Relaxed structures from a DFT study of gaseous ScCl2(NHMe); name: dichloro(methylamido)scandium

They can include metastable forms and fragments. An ion may have rearranged or come apart. Learned potentials proposed many of the starting structures.

The neutral form of ScCl2(NHMe) (1 C, 2 Cl, 4 H, 1 N and 1 Sc atoms, singlet), relaxed in ωB97X-D3(BJ):
9
pbc="F F F"
Sc -1.389 0.157 0.943
Cl -3.218 -1.207 1.282
Cl -0.967 2.244 1.837
C 1.198 0.072 -0.698
N -0.049 -0.549 -0.257
H 1.3 1.059 -0.239
H 1.221 0.209 -1.785
H 2.073 -0.52 -0.409
H -0.169 -1.466 -0.675

The cation of ScCl2(NHMe) (1 C, 2 Cl, 4 H, 1 N and 1 Sc atoms, charge +1, doublet), relaxed in ωB97X-D3(BJ):
9
pbc="F F F"
Sc -1.171 0.917 1.243
Cl -2.704 2.262 0.374
Cl -1.639 -1.033 2.197
C 1.035 -0.715 -0.526
N 0.309 0.5 -0.333
H 0.899 -1.405 0.304
H 2.1 -0.493 -0.692
H 0.693 -1.185 -1.464
H 0.477 1.153 -1.102

The anion of ScCl2(NHMe) (1 C, 2 Cl, 4 H, 1 N and 1 Sc atoms, charge -1, doublet), relaxed in ωB97X-D3(BJ):
9
pbc="F F F"
Sc -1.253 -0.029 1.215
Cl -1.642 2.35 1.412
Cl -2.347 -1.811 2.431
C 0.998 0.227 -0.986
N 0.175 -0.599 -0.128
H 0.751 1.283 -0.825
H 0.847 0.032 -2.062
H 2.079 0.126 -0.791
H 0.392 -1.579 -0.268

The neutral form of ScCl(NHMe) (1 C, 1 Cl, 4 H, 1 N and 1 Sc atoms, doublet), relaxed in ωB97X-D3(BJ):
8
pbc="F F F"
Sc -0.529 -0.187 2.004
Cl 1.486 -0.103 3.124
C 0.18 0.102 -1.011
N -0.776 -0.083 0.074
H 0.201 -0.755 -1.694
H 1.186 0.213 -0.597
H -0.032 1.001 -1.6
H -1.716 -0.188 -0.301

The cation of ScCl(NHMe) (1 C, 1 Cl, 4 H, 1 N and 1 Sc atoms, charge +1, singlet), relaxed in ωB97X-D3(BJ):
8
pbc="F F F"
Sc -0.434 -1.5 -0.578
Cl -1.899 -2.258 -2.062
C 0.66 0.544 0.691
N -0.375 0.345 -0.323
H 0.271 0.994 1.607
H 1.507 1.124 0.319
H 1.086 -0.442 1
H -0.817 1.193 -0.653

The anion of ScCl(NHMe) (1 C, 1 Cl, 4 H, 1 N and 1 Sc atoms, charge -1, singlet), relaxed in ωB97X-D3(BJ):
8
pbc="F F F"
Sc -0.902 -0.544 1.837
Cl 0.484 -0.421 3.767
C 0.402 0.268 -1.05
N -0.58 -0.155 -0.078
H 0.569 -0.475 -1.846
H 1.366 0.42 -0.553
H 0.144 1.22 -1.541
H -1.482 -0.311 -0.536
